Relaxed surfaces of LaMg6Ga2 (P4/mmm)

Miller indices refer to the conventional cell with roughly a = 4.5 Å, c = 10.2 Å. A slab's termination, or an adsorbate's site, needn't be the most stable one. Unless it was free, the lattice is the bulk crystal's, which may come from another functional.

A (112) slab with O added as an adsorbate (6 Ga, 3 La, 18 Mg and 1 O atoms), relaxed in RPBE with the first 15 atoms held:
28
Lattice="6.3759 0 0 0 12.33 0 0 0 22.4003" pbc="T T F"
Ga 0 6.205 6.599
Mg 1.598 3.977 7.038
Mg 4.777 3.977 7.038
Mg 3.188 1.212 7.096
Mg 0 1.222 7.229
Mg 1.608 10.775 7.307
Mg 4.767 10.775 7.307
La 3.188 7.287 7.39
Ga 0 8.472 7.651
Ga 3.188 4.638 9.314
Mg 1.57 2.382 9.856
Mg 4.806 2.382 9.856
La 0 5.736 9.95
Mg 0 11.901 9.95
Mg 3.188 11.901 9.95
Mg 1.565 9.086 10.048
Mg 4.811 9.086 10.048
Ga 3.188 6.808 10.627
Ga 0 3.082 12.092
Mg 0 10.33 12.71
Mg 3.188 10.261 12.705
Mg 1.635 0.844 12.765
Mg 4.741 0.844 12.765
La 3.188 3.953 12.831
Mg 1.582 7.512 12.857
Mg 4.794 7.512 12.857
Ga 0 5.26 13.326
O 3.188 1.878 13.463

A (112) slab with O added as an adsorbate (6 Ga, 3 La, 18 Mg and 1 O atoms), relaxed in RPBE with the first 15 atoms held:
28
Lattice="6.3759 0 0 0 12.33 0 0 0 22.4003" pbc="T T F"
Ga 0 6.205 6.599
Mg 1.598 3.977 7.038
Mg 4.777 3.977 7.038
Mg 3.188 1.212 7.096
Mg 0 1.222 7.229
Mg 1.608 10.775 7.307
Mg 4.767 10.775 7.307
La 3.188 7.287 7.39
Ga 0 8.472 7.651
Ga 3.188 4.638 9.314
Mg 1.57 2.382 9.856
Mg 4.806 2.382 9.856
La 0 5.736 9.95
Mg 0 11.901 9.95
Mg 3.188 11.901 9.95
Mg 1.582 9.094 10.025
Mg 4.794 9.094 10.025
Ga 3.188 6.839 10.584
Ga 0 3.023 12.258
La 3.188 4.28 12.51
Mg 0 10.165 12.541
Mg 1.564 0.702 12.641
Mg 4.812 0.702 12.641
Mg 1.604 7.52 12.864
Mg 4.772 7.52 12.864
Mg 3.188 10.293 12.971
Ga 0 5.294 13.296
O 3.188 12.211 13.285

A (112) slab (6 Ga, 3 La and 18 Mg atoms), relaxed in RPBE with the first 15 atoms held:
27
Lattice="6.3759 0 0 0 12.33 0 0 0 22.4003" pbc="T T F"
Ga 0 6.205 6.599
Mg 1.598 3.977 7.038
Mg 4.777 3.977 7.038
Mg 3.188 1.212 7.096
Mg 0 1.222 7.229
Mg 1.608 10.775 7.307
Mg 4.767 10.775 7.307
La 3.188 7.287 7.39
Ga 0 8.472 7.651
Ga 3.188 4.638 9.314
Mg 1.57 2.382 9.856
Mg 4.806 2.382 9.856
La 0 5.736 9.95
Mg 0 11.901 9.95
Mg 3.188 11.901 9.95
Mg 1.571 9.092 10.035
Mg 4.805 9.092 10.035
Ga 3.188 6.83 10.599
Ga 0 3.017 12.228
La 3.188 4.203 12.519
Mg 1.606 0.709 12.578
Mg 4.77 0.709 12.578
Mg 0 10.265 12.657
Mg 3.188 10.268 12.793
Mg 1.596 7.511 12.866
Mg 4.779 7.511 12.866
Ga 0 5.276 13.304
